Relaxed structures: Fd-3m Si(110) on Pa-3 RuTe2(100)

6 cells of Si(110) on 3 of RuTe2(100), with [1-1-2] along [010]; the film is strained by +2.3% and −3.5% in the plane and +0.7% along its normal. The learned potential PET-MAD placed the film on the substrate, for up to three pairs of terminations. DFT then relaxed up to 6 Å on each side of the interface, with the rest of the substrate held and the rest of the film rigid, and the same atoms of each slab alone.

The interface (H12Ru42Si144Te84), relaxed in r2SCAN+rVV10:
282
Lattice="6.4169 0 0 0 19.2508 0 0 0 60.48" pbc="T T F"
Te 5.562 2.361 7.716
Te 4.054 5.566 7.715
Te 5.562 8.778 7.716
Te 4.054 11.983 7.715
Te 5.562 15.195 7.716
Te 4.054 18.4 7.715
Ru 6.342 0.066 8.685
Ru 3.275 3.271 8.685
Ru 6.342 6.483 8.685
Ru 3.275 9.688 8.685
Ru 6.342 12.9 8.685
Ru 3.275 16.105 8.685
Te 2.391 0.839 9.266
Te 0.813 4.051 9.262
Te 2.391 7.256 9.266
Te 0.813 10.468 9.262
Te 2.391 13.673 9.266
Te 0.813 16.885 9.262
Te 5.585 0.839 10.954
Te 4.038 4.048 10.952
Te 5.585 7.256 10.954
Te 4.038 10.465 10.952
Te 5.585 13.673 10.954
Te 4.038 16.882 10.952
Ru 6.411 3.206 11.74
Ru 3.214 6.415 11.74
Ru 6.411 9.623 11.74
Ru 3.214 12.832 11.74
Ru 6.411 16.04 11.74
Ru 3.214 19.249 11.74
Te 2.395 2.395 12.554
Te 0.814 5.603 12.554
Te 2.395 8.812 12.554
Te 0.814 12.02 12.554
Te 2.395 15.228 12.554
Te 0.814 18.437 12.554
Te 5.603 2.395 14.135
Te 4.022 5.603 14.135
Te 5.603 8.812 14.135
Te 4.022 12.02 14.135
Te 5.603 15.228 14.135
Te 4.022 18.437 14.135
Ru 0 0 14.948
Ru 3.208 3.208 14.948
Ru 0 6.417 14.948
Ru 3.208 9.625 14.948
Ru 0 12.834 14.948
Ru 3.208 16.042 14.948
Te 2.395 0.814 15.762
Te 0.814 4.022 15.762
Te 2.395 7.231 15.762
Te 0.814 10.439 15.762
Te 2.395 13.648 15.762
Te 0.814 16.856 15.762
Te 5.603 0.814 17.343
Te 4.022 4.022 17.343
Te 5.603 7.231 17.343
Te 4.022 10.439 17.343
Te 5.603 13.648 17.343
Te 4.022 16.856 17.343
Ru 3.208 0 18.157
Ru 0 3.208 18.157
Ru 3.208 6.417 18.157
Ru 0 9.625 18.157
Ru 3.208 12.834 18.157
Ru 0 16.042 18.157
Te 2.395 2.395 18.971
Te 0.814 5.603 18.971
Te 2.395 8.812 18.971
Te 0.814 12.02 18.971
Te 2.395 15.228 18.971
Te 0.814 18.437 18.971
Te 5.603 2.395 20.551
Te 4.022 5.603 20.551
Te 5.603 8.812 20.551
Te 4.022 12.02 20.551
Te 5.603 15.228 20.551
Te 4.022 18.437 20.551
Ru 0 0 21.365
Ru 3.208 3.208 21.365
Ru 0 6.417 21.365
Ru 3.208 9.625 21.365
Ru 0 12.834 21.365
Ru 3.208 16.042 21.365
Te 2.395 0.814 22.179
Te 0.814 4.022 22.179
Te 2.395 7.231 22.179
Te 0.814 10.439 22.179
Te 2.395 13.648 22.179
Te 0.814 16.856 22.179
Te 5.548 0.82 23.747
Te 4.026 4.029 23.748
Te 4.071 10.457 23.744
Te 5.617 13.651 23.748
Te 5.622 7.249 23.754
Te 3.981 16.86 23.767
Ru 6.398 3.204 24.569
Ru 3.248 6.407 24.579
Ru 0.059 9.627 24.588
Ru 3.248 12.84 24.579
Ru 6.364 16.039 24.569
Ru 3.138 19.248 24.587
Te 0.852 5.612 25.325
Te 2.379 2.398 25.362
Te 2.47 8.837 25.352
Te 0.867 12.03 25.377
Te 2.34 15.23 25.38
Te 0.703 18.45 25.379
Te 5.54 2.394 26.962
Te 4.14 5.529 27.024
Te 5.711 8.798 27.009
Te 4.177 12.041 26.963
Te 5.459 15.165 26.972
Te 3.81 18.434 27.029
Ru 0.088 6.417 27.736
Ru 3.409 9.667 27.735
Ru 6.119 0.039 27.841
Ru 3.232 3.17 27.833
Ru 3.011 16.075 27.848
Ru 0.161 12.84 27.867
Te 0.945 4.099 28.428
Te 2.482 7.321 28.372
Te 0.556 16.936 28.427
Te 2.03 0.899 28.491
Te 1.019 10.481 28.543
Te 2.511 13.687 28.586
Si 4.972 0.672 30.08
Si 4.234 3.017 30.075
Si 4.057 10.346 30.063
Si 6.207 6.427 30.211
Si 6.217 13.55 30.153
Si 2.735 16.651 30.24
Si 4.05 12.71 30.51
Si 2.826 19.026 30.621
Si 6.23 4.096 30.675
Si 0.433 15.814 30.692
Si 1.875 7.242 30.835
Si 1.992 9.605 30.819
Si 3.306 3.866 32.159
Si 5.311 7.257 32.225
Si 5.147 9.615 32.152
Si 0.877 12.846 32.234
Si 5.634 19.174 32.221
Si 1.401 0.72 32.307
Si 1.125 3.09 32.341
Si 3.43 15.934 32.341
Si 3.243 6.25 32.397
Si 3.103 13.587 32.413
Si 5.584 16.813 32.369
Si 0.846 10.511 32.536
Si 4.474 0.755 34.167
Si 4.303 3.125 34.191
Si 0.051 3.97 34.24
Si 6.387 6.365 34.177
Si 4.249 10.365 34.208
Si 2.283 16.811 34.218
Si 2.148 7.142 34.267
Si 2.089 9.527 34.271
Si 4.24 12.732 34.266
Si 6.397 13.618 34.252
Si 0.11 15.978 34.308
Si 2.298 19.18 34.294
Si 1.121 0.761 36.174
Si 1.095 3.137 36.175
Si 3.26 3.97 36.174
Si 3.234 6.345 36.175
Si 5.399 7.178 36.174
Si 5.373 9.554 36.175
Si 1.121 10.387 36.174
Si 1.095 12.762 36.175
Si 3.26 13.595 36.174
Si 3.234 15.971 36.175
Si 5.399 16.804 36.174
Si 5.373 19.179 36.175
Si 4.33 0.761 38.107
Si 4.304 3.137 38.107
Si 0.051 3.97 38.107
Si 0.026 6.345 38.107
Si 2.191 7.178 38.107
Si 2.165 9.554 38.107
Si 4.33 10.387 38.107
Si 4.304 12.762 38.107
Si 0.051 13.595 38.107
Si 0.026 15.971 38.107
Si 2.191 16.804 38.107
Si 2.165 19.179 38.107
Si 1.121 0.761 40.039
Si 1.095 3.137 40.04
Si 3.26 3.97 40.039
Si 3.234 6.345 40.04
Si 5.399 7.178 40.039
Si 5.373 9.554 40.04
Si 1.121 10.387 40.039
Si 1.095 12.762 40.04
Si 3.26 13.595 40.039
Si 3.234 15.971 40.04
Si 5.399 16.804 40.039
Si 5.373 19.179 40.04
Si 4.33 0.761 41.972
Si 4.304 3.137 41.973
Si 0.051 3.97 41.972
Si 0.026 6.345 41.973
Si 2.191 7.178 41.972
Si 2.165 9.554 41.973
Si 4.33 10.387 41.972
Si 4.304 12.762 41.973
Si 0.051 13.595 41.972
Si 0.026 15.971 41.973
Si 2.191 16.804 41.972
Si 2.165 19.179 41.973
Si 1.121 0.761 43.905
Si 1.095 3.137 43.905
Si 3.26 3.97 43.905
Si 3.234 6.345 43.905
Si 5.399 7.178 43.905
Si 5.373 9.554 43.905
Si 1.121 10.387 43.905
Si 1.095 12.762 43.905
Si 3.26 13.595 43.905
Si 3.234 15.971 43.905
Si 5.399 16.804 43.905
Si 5.373 19.179 43.905
Si 4.33 0.761 45.837
Si 4.304 3.137 45.838
Si 0.051 3.97 45.837
Si 0.026 6.345 45.838
Si 2.191 7.178 45.837
Si 2.165 9.554 45.838
Si 4.33 10.387 45.837
Si 4.304 12.762 45.838
Si 0.051 13.595 45.837
Si 0.026 15.971 45.838
Si 2.191 16.804 45.837
Si 2.165 19.179 45.838
Si 1.121 0.765 47.763
Si 1.099 3.139 47.763
Si 3.26 3.973 47.763
Si 3.238 6.348 47.763
Si 5.399 7.182 47.763
Si 5.377 9.556 47.763
Si 1.121 10.39 47.763
Si 1.099 12.764 47.763
Si 3.26 13.599 47.763
Si 3.238 15.973 47.763
Si 5.399 16.807 47.763
Si 5.377 19.181 47.763
Si 4.331 0.77 49.689
Si 4.302 3.143 49.693
Si 0.053 3.979 49.689
Si 0.024 6.352 49.693
Si 2.192 7.187 49.689
Si 2.163 9.56 49.693
Si 4.331 10.396 49.689
Si 4.302 12.769 49.693
Si 0.053 13.604 49.689
Si 0.024 15.977 49.693
Si 2.192 16.813 49.689
Si 2.163 19.186 49.693
Si 1.115 0.783 51.611
Si 1.095 3.134 51.61
Si 3.254 3.992 51.611
Si 3.234 6.342 51.61
Si 5.393 7.2 51.611
Si 5.373 9.55 51.61
Si 1.115 10.409 51.611
Si 1.095 12.759 51.61
Si 3.254 13.617 51.611
Si 3.234 15.967 51.61
Si 5.393 16.826 51.611
Si 5.373 19.176 51.61
H 1.878 0.319 52.81
H 4.612 0.393 52.808
H 4.017 3.528 52.81
H 0.334 3.601 52.808
H 6.156 6.736 52.81
H 2.473 6.81 52.808
H 1.878 9.945 52.81
H 4.612 10.018 52.808
H 0.334 13.227 52.808
H 4.017 13.153 52.81
H 2.473 16.435 52.808
H 6.156 16.362 52.81

The strained slab of Fd-3m Si(110) alone (H12Si144), relaxed in r2SCAN+rVV10:
156
Lattice="6.4169 0 0 0 19.2508 0 0 0 35.84" pbc="T T F"
Si 4.034 3.121 6.575
Si 6.171 6.329 6.575
Si 1.892 9.537 6.575
Si 4.031 12.745 6.576
Si 6.171 15.954 6.577
Si 1.895 19.163 6.577
Si 3.871 0.875 7.308
Si 6.01 4.083 7.307
Si 1.731 7.29 7.307
Si 3.868 10.498 7.308
Si 6.007 13.707 7.308
Si 1.73 16.917 7.309
Si 1.169 0.773 8.693
Si 3.309 3.981 8.692
Si 5.447 7.189 8.691
Si 1.168 10.396 8.691
Si 3.307 13.606 8.693
Si 5.446 16.815 8.693
Si 1.118 3.134 8.772
Si 3.256 6.342 8.772
Si 5.394 9.55 8.772
Si 1.116 12.758 8.772
Si 3.256 15.967 8.773
Si 5.396 19.176 8.772
Si 4.325 0.765 10.706
Si 4.287 3.142 10.677
Si 0.047 3.973 10.706
Si 0.009 6.35 10.676
Si 2.185 7.181 10.706
Si 2.147 9.558 10.676
Si 4.323 10.389 10.706
Si 4.287 12.767 10.677
Si 0.046 13.598 10.706
Si 0.009 15.975 10.677
Si 2.185 16.807 10.706
Si 2.149 19.184 10.677
Si 1.12 0.756 12.633
Si 1.094 3.132 12.633
Si 3.259 3.965 12.633
Si 3.233 6.34 12.633
Si 5.398 7.173 12.633
Si 5.372 9.549 12.633
Si 1.12 10.382 12.633
Si 1.094 12.757 12.633
Si 3.259 13.59 12.633
Si 3.233 15.966 12.633
Si 5.398 16.799 12.633
Si 5.372 19.174 12.633
Si 4.329 0.756 14.565
Si 4.303 3.132 14.566
Si 0.051 3.965 14.565
Si 0.025 6.34 14.566
Si 2.19 7.173 14.565
Si 2.164 9.549 14.566
Si 4.329 10.382 14.565
Si 4.303 12.757 14.566
Si 0.051 13.59 14.565
Si 0.025 15.966 14.566
Si 2.19 16.799 14.565
Si 2.164 19.174 14.566
Si 1.12 0.756 16.498
Si 1.094 3.132 16.498
Si 3.259 3.965 16.498
Si 3.233 6.34 16.498
Si 5.398 7.173 16.498
Si 5.372 9.549 16.498
Si 1.12 10.382 16.498
Si 1.094 12.757 16.498
Si 3.259 13.59 16.498
Si 3.233 15.966 16.498
Si 5.398 16.799 16.498
Si 5.372 19.174 16.498
Si 4.329 0.756 18.43
Si 4.303 3.132 18.431
Si 0.051 3.965 18.43
Si 0.025 6.34 18.431
Si 2.19 7.173 18.43
Si 2.164 9.549 18.431
Si 4.329 10.382 18.43
Si 4.303 12.757 18.431
Si 0.051 13.59 18.43
Si 0.025 15.966 18.431
Si 2.19 16.799 18.43
Si 2.164 19.174 18.431
Si 1.12 0.756 20.363
Si 1.094 3.132 20.364
Si 3.259 3.965 20.363
Si 3.233 6.34 20.364
Si 5.398 7.173 20.363
Si 5.372 9.549 20.364
Si 1.12 10.382 20.363
Si 1.094 12.757 20.364
Si 3.259 13.59 20.363
Si 3.233 15.966 20.364
Si 5.398 16.799 20.363
Si 5.372 19.174 20.364
Si 4.329 0.756 22.296
Si 4.303 3.132 22.296
Si 0.051 3.965 22.296
Si 0.025 6.34 22.296
Si 2.19 7.173 22.296
Si 2.164 9.549 22.296
Si 4.329 10.382 22.296
Si 4.303 12.757 22.296
Si 0.051 13.59 22.296
Si 0.025 15.966 22.296
Si 2.19 16.799 22.296
Si 2.164 19.174 22.296
Si 1.12 0.76 24.222
Si 1.098 3.134 24.222
Si 3.259 3.968 24.222
Si 3.237 6.343 24.222
Si 5.398 7.177 24.222
Si 5.376 9.551 24.222
Si 1.12 10.385 24.222
Si 1.098 12.759 24.222
Si 3.259 13.594 24.222
Si 3.237 15.968 24.222
Si 5.398 16.802 24.222
Si 5.376 19.177 24.222
Si 4.33 0.765 26.147
Si 0.052 3.974 26.147
Si 2.191 7.182 26.147
Si 4.33 10.391 26.147
Si 0.052 13.599 26.147
Si 2.191 16.808 26.147
Si 4.301 3.138 26.152
Si 0.023 6.347 26.152
Si 2.162 9.555 26.152
Si 4.301 12.764 26.152
Si 0.023 15.972 26.152
Si 2.162 19.181 26.152
Si 1.115 0.778 28.069
Si 1.094 3.129 28.069
Si 3.253 3.987 28.069
Si 3.233 6.337 28.069
Si 5.392 7.195 28.069
Si 5.372 9.546 28.069
Si 1.115 10.404 28.069
Si 1.094 12.754 28.069
Si 3.253 13.612 28.069
Si 3.233 15.962 28.069
Si 5.392 16.821 28.069
Si 5.372 19.171 28.069
H 1.877 0.314 29.268
H 4.611 0.388 29.266
H 4.016 3.523 29.268
H 0.333 3.596 29.266
H 6.155 6.731 29.268
H 2.472 6.805 29.266
H 1.877 9.94 29.268
H 4.611 10.013 29.266
H 4.016 13.148 29.268
H 0.333 13.222 29.266
H 2.472 16.43 29.266
H 6.155 16.357 29.268
